Relaxed structures: amorphous Si65B20Mg15 oxide

A learned potential made each cell by melting and quenching, and DFT then relaxed it at 0 K.

A cell of the glass, with its volume free (B6Mg6O63Si24), relaxed in r2SCAN+rVV10:
99
Lattice="11.0562 0 0 0 11.0562 0 0 0 11.0562" pbc="T T T"
Si 10.199 6.883 0.004
O 3.926 8.264 0.036
O 0.065 1.363 0.067
O 3.54 10.952 0.57
Si 1.247 2.268 0.655
Si 1.492 5.267 0.74
O 0.767 3.791 0.78
O 0.497 6.521 0.862
O 6.62 3.054 1.027
Si 8.108 2.392 1.054
Si 6.387 4.678 1.064
O 9.046 6.878 1.138
Si 3.798 9.426 1.075
O 4.852 5.089 1.308
O 8.083 0.891 1.632
O 7.295 8.309 1.75
O 9.063 3.405 1.907
O 1.532 1.578 2.094
O 2.405 5.269 2.11
B 8.37 7.513 2.095
O 2.505 9.265 2.077
O 5.088 9.627 2.086
O 7.228 5.246 2.331
Si 3.919 5.336 2.61
Si 6.475 9.244 2.768
B 8.269 0.347 2.877
B 2.395 1.129 2.998
Si 8.318 4.268 3.073
O 3.597 1.705 3.24
O 4.213 6.784 3.276
O 7.378 10.465 3.324
O 8.693 7.482 3.42
Si 2.232 9.534 3.615
O 9.308 0.747 3.666
O 4.29 4.201 3.718
O 7.443 3.121 3.825
O 1.974 0.113 3.908
O 9.233 5.073 4.067
O 0.964 8.681 4.082
O 6.068 8.435 4.182
Si 4.083 2.75 4.374
Si 4.544 7.846 4.427
O 3.54 9.109 4.491
Si 9.17 6.652 4.732
O 5.403 2.122 5.06
O 10.76 6.559 5.095
Si 9.458 0.979 5.277
Si 6.931 2.637 5.262
Si 0.842 7.656 5.347
O 2.817 2.791 5.461
O 10.694 1.982 5.587
O 2.242 6.901 5.55
Mg 1.465 1.188 5.687
O 8.924 8.242 5.71
O 7.988 1.52 5.789
O 7.853 6.199 5.755
O 4.773 7.172 5.905
Mg 6.946 8.037 6.015
O 9.762 10.67 6.057
O 6.838 3.858 6.289
O 3.559 4.875 6.425
B 2.679 3.815 6.478
Si 3.395 6.501 6.642
O 0.362 8.592 6.565
Si 9.899 9.163 6.61
Si 7.807 5.01 6.88
O 6.482 9.716 6.923
Mg 10.786 3.276 7.08
O 1.515 0.11 7.157
O 1.625 3.772 7.314
B 6.283 10.87 7.325
O 9.208 4.421 7.374
O 6.075 1.007 7.721
O 3.994 2.741 8.083
O 7.006 5.7 8.125
O 3.114 7.063 8.06
O 9.466 9.078 8.155
B 1.701 10.778 8.399
Si 5.322 2.162 8.688
O 10.383 2.444 8.795
O 6.461 3.293 8.992
Mg 2.956 4.11 9.039
O 2.88 0.056 9.076
O 0.781 10.042 9.149
Si 6.159 4.896 9.268
O 4.632 5.237 9.347
Mg 9.311 4.124 9.382
Si 10.313 9.607 9.442
O 9.492 10.994 9.795
Mg 3.537 6.835 9.903
O 4.995 1.33 10.043
Si 9.98 1.458 9.987
O 9.941 5.772 9.969
Si 3.476 0.829 10.334
O 2.319 5.341 10.434
O 8.725 2.382 10.6
O 10.293 8.445 10.551
O 2.561 2.17 10.725
O 6.918 5.224 10.688

A cell of the glass, with its volume free (B8Mg5O63Si23), relaxed in r2SCAN+rVV10:
99
Lattice="10.9953 0 0 0 10.9953 0 0 0 10.9953" pbc="T T T"
Si 5.541 2.735 0.367
B 5.155 5.452 0.815
O 7.793 8.033 0.908
O 10.783 4.986 0.959
O 5.573 4.169 1.144
O 1.713 3.142 1.172
Mg 0.661 6.94 1.243
Mg 0.309 10.317 1.216
Si 5.761 10.869 1.35
O 5.876 1.511 1.385
O 4.173 6.078 1.528
O 4.197 10.569 1.669
O 10.152 0.89 1.948
Si 0.83 4.218 1.994
O 0.164 8.536 2.094
B 9.122 1.559 2.277
O 1.709 5.618 2.305
O 6.728 10.035 2.344
O 1.628 0.109 2.363
Si 7.67 8.702 2.399
Si 3.166 0.232 2.738
O 8.195 2.289 2.659
O 3.376 1.857 2.838
Si 3.279 5.784 2.842
O 9.102 9.24 2.939
B 10.239 8.455 3.109
O 0.148 3.504 3.232
Mg 0.623 1.517 3.332
O 3.673 4.364 3.414
O 7.184 7.532 3.351
O 7.502 5.162 3.502
Mg 7.022 3.375 3.76
B 6.873 6.27 3.841
O 3.412 7.052 3.801
Si 3.771 2.88 4.013
O 10.414 7.575 4.111
O 3.486 10.668 4.209
O 5.29 2.677 4.463
O 5.25 8.845 4.645
O 5.749 6.257 4.693
O 5.964 0.438 4.938
Si 4.612 7.389 4.876
Mg 10.505 4.515 5.017
O 0.288 1.1 5.133
Si 4.804 10.319 5.092
O 2.751 2.733 5.244
O 1.32 4.957 5.379
B 9.902 7.259 5.394
B 5.873 1.763 5.52
O 7.208 2.489 5.57
O 9.572 6.026 5.693
O 9.793 2.768 5.992
Si 2.339 4.054 6.146
B 10.799 1.691 6.176
O 3.928 7.372 6.338
O 9.796 8.372 6.254
O 3.759 4.763 6.542
O 4.315 10.288 6.632
Si 8.361 2.292 6.659
O 5.197 1.771 6.801
O 8.446 0.698 6.915
Si 3.798 6.146 7.366
Si 4.252 0.652 7.507
O 0.122 1.488 7.532
B 10.188 8.737 7.477
O 1.739 3.515 7.568
O 2.725 1.092 7.671
Si 1.523 2.02 8.143
O 8.119 3.052 8.069
O 2.39 6.253 8.188
O 0.256 8.167 8.167
O 9.56 9.73 8.213
O 5.103 6.169 8.324
Si 8.387 10.811 8.265
O 6.973 10.047 8.401
O 4.717 0.216 9.002
O 0.01 5.106 9.371
Si 1.533 5.746 9.438
O 7.378 7.412 9.354
Si 5.711 10.014 9.412
O 8.523 0.875 9.52
Si 5.784 7.071 9.466
O 5.048 8.525 9.462
Si 8.154 2.461 9.58
O 1.567 2.194 9.766
Si 0.308 8.43 9.773
O 6.693 2.715 10.227
O 2.459 4.701 10.274
O 9.345 3.225 10.411
O 1.285 7.126 10.357
O 9.873 7.923 10.408
O 0.76 9.764 10.448
Si 9.925 4.724 10.542
Si 8.403 7.301 10.607
Si 2.479 3.127 10.72
O 8.671 5.701 10.741
O 4.013 2.619 10.783
O 5.701 6.145 10.79
O 6.212 10.368 10.894

A cell of the glass, with its volume free (B8Mg6O66Si24), relaxed in r2SCAN+rVV10:
104
Lattice="11.6228 0 0 0 11.6228 0 0 0 11.6228" pbc="T T T"
O 7.345 5.917 0.173
O 2.102 5.425 0.285
O 6.051 8.123 0.465
Mg 10.275 9.675 0.537
Si 4.99 2.122 0.677
Si 1.583 6.959 0.67
O 4.039 0.759 0.769
O 6.484 1.559 0.965
Si 5.798 9.607 0.99
Mg 3.89 5.05 1.422
O 9.434 5.015 1.367
O 2.807 7.727 1.406
O 0.118 8.996 1.534
B 7.591 1.87 1.649
O 4.647 3.263 1.74
O 0.444 6.71 1.829
O 7.087 10.215 1.752
O 8.504 0.913 1.915
O 4.54 9.643 2.084
O 7.734 3.169 2.195
B 0.079 7.929 2.347
O 9.666 10.236 2.27
Si 8.293 11.004 2.504
Mg 3.492 11.461 2.469
Si 9.148 3.996 2.573
Si 3.208 8.789 2.58
O 10.426 3.06 2.767
O 2.196 10.014 2.874
Mg 0.087 10.367 3.047
O 4.915 5.593 3.069
Mg 5.93 3.837 3.177
O 11.479 0.592 3.418
O 4.277 0.87 3.744
O 11.498 8.203 3.711
O 3.586 7.855 3.835
Si 10.799 1.925 3.91
O 2.075 3.875 3.888
O 8.563 4.803 3.885
O 7.924 11.233 4.077
Si 4.52 6.608 4.272
O 10.357 6.262 4.374
O 6.646 1.888 4.454
B 9.073 5.861 4.616
O 9.346 1.787 4.652
O 4.628 3.3 4.744
B 11.044 7.391 4.758
Si 7.975 0.999 4.93
Si 5.032 1.655 4.851
O 0.155 2.712 4.974
B 1.351 3.289 4.972
Si 3.257 4.148 5.04
O 5.831 7.234 4.983
O 3.628 5.688 5.308
O 8.316 6.525 5.514
O 11.302 7.768 6.018
O 2.202 3.443 6.096
Si 6.843 6.762 6.153
O 4.794 1.087 6.329
O 7.897 0.738 6.488
O 6.21 5.39 6.706
O 6.116 2.87 7.199
O 7.017 7.816 7.331
B 5.321 1.751 7.514
Si 11.163 7.784 7.644
O 3.44 9.961 7.671
Si 6.138 4.321 7.894
O 10.029 8.855 8.012
Si 7.647 0.609 8.074
O 10.831 6.277 8.16
Mg 3.984 0.017 8.312
O 6.033 0.682 8.295
O 4.094 2.035 8.341
O 0.971 8.161 8.295
O 8.407 10.902 8.487
B 4.041 9.215 8.569
O 9.96 3.864 8.772
O 4.821 4.443 8.825
O 7.466 4.405 8.789
O 5.435 9.299 8.759
O 8.302 1.822 8.937
Si 6.604 8.208 8.857
Si 9.171 9.65 9.165
O 2.329 6.043 9.253
Si 8.542 3.337 9.352
Si 10.62 5.222 9.353
Si 1.985 7.631 9.429
Si 4.128 3.152 9.518
O 3.382 8.386 9.485
O 7.933 8.698 9.625
O 6.117 6.911 9.676
O 2.672 3.539 10.101
O 0.31 4.718 10.141
O 3.538 11.6 10.17
Si 1.886 4.917 10.313
O 10.067 10.037 10.398
O 9.658 5.903 10.486
O 5.004 2.627 10.772
O 1.202 7.672 10.894
O 8.517 3.591 10.974
B 4.263 11.467 11.222
Si 5.987 6.679 11.282
O 5.304 10.581 11.435
Si 8.7 5.126 11.545
O 4.719 5.829 11.601

A cell of the glass, with its volume free (B8Mg5O65Si24), relaxed in r2SCAN+rVV10:
102
Lattice="11.3078 0 0 0 11.3078 0 0 0 11.3078" pbc="T T T"
O 2.022 0.285 0.118
O 1.763 9.275 0.348
B 2.597 10.402 0.427
Si 6.074 4.04 0.464
O 10.539 7.258 0.641
O 10.499 2.767 0.718
O 4.761 3.095 0.722
O 7.402 3.157 0.849
O 3.901 10.244 0.753
Si 8.955 3.659 0.918
Si 3.248 3.521 1.043
O 6.223 8.931 1.063
O 9.09 5.268 1.241
Si 2.746 6.622 1.346
O 3.967 7.637 1.272
O 3.253 5.123 1.405
O 5.982 5.228 1.613
Si 4.686 9.056 1.553
Si 9.689 6.601 1.865
B 10.479 2.563 2.123
O 2.762 2.704 2.356
O 8.637 7.722 2.352
O 9.296 3.035 2.535
O 1.799 6.948 2.616
O 0.224 2.101 2.846
Si 6.279 5.598 3.12
O 10.617 6.34 3.144
O 4.374 9.445 3.101
Si 1.514 2.954 3.332
O 1.122 4.519 3.328
O 6.303 7.225 3.382
O 7.764 5.075 3.585
Si 0.822 6.064 3.571
Si 7.751 7.918 3.682
O 7.592 9.495 4.003
O 5.256 5.031 4.26
B 4.181 9.963 4.329
O 1.918 2.574 4.821
O 2.944 10.212 4.896
Si 8.345 5.492 5.046
O 8.427 7.126 4.96
O 0.909 6.51 5.136
O 5.27 10.208 5.127
Si 6.861 10.36 5.149
O 7.305 0.619 5.182
O 9.699 4.741 5.505
O 3.188 6.721 5.683
Si 5.612 5.132 5.847
B 8.41 1.074 5.889
B 1.868 6.868 6.008
O 8.635 2.401 6.081
O 7.208 4.982 6.112
O 1.32 0.616 6.304
Si 1.367 2.244 6.297
Si 2.531 10.869 6.348
O 9.237 0.12 6.425
O 5.399 6.672 6.442
B 4.174 7.208 6.496
O 11.209 2.859 6.582
Si 9.738 3.494 6.556
O 4.75 4.046 6.612
O 7.247 9.668 6.608
O 3.856 0.246 6.968
O 1.591 7.42 7.244
O 9.799 8.935 7.184
Si 8.761 10.093 7.249
O 2.425 2.888 7.296
O 3.951 8.286 7.345
O 1.94 9.698 7.339
Si 3.776 3.612 7.85
B 2.574 8.456 7.83
Mg 0.181 8.734 7.814
O 9.322 4.133 8.025
Mg 5.735 9.172 8.011
Si 4.374 0.759 8.428
O 4.619 2.35 8.515
O 5.764 11.192 8.61
O 3.381 4.878 8.696
O 8.343 10.544 8.724
O 2.48 8.392 9.242
O 7.559 1.702 9.261
Mg 7.429 3.532 9.345
Si 7.233 0.199 9.438
Si 9.963 4.782 9.424
O 3.307 0.24 9.498
O 1.113 1.273 9.453
O 9.62 6.379 9.53
O 0.203 4.457 9.608
O 6.189 8.55 9.699
O 11.282 8.323 9.836
Mg 2.044 5 9.991
B 2.099 0.659 10.068
O 6.168 4.565 10.286
O 9.044 3.951 10.467
Si 9.866 7.647 10.524
Si 1.516 8.204 10.506
Mg 0.496 2.674 10.566
O 8.563 8.522 10.829
Si 7.002 9.14 10.918
O 7.119 10.787 10.883
O 2.194 3.423 11.152
O 1.891 6.727 11.18
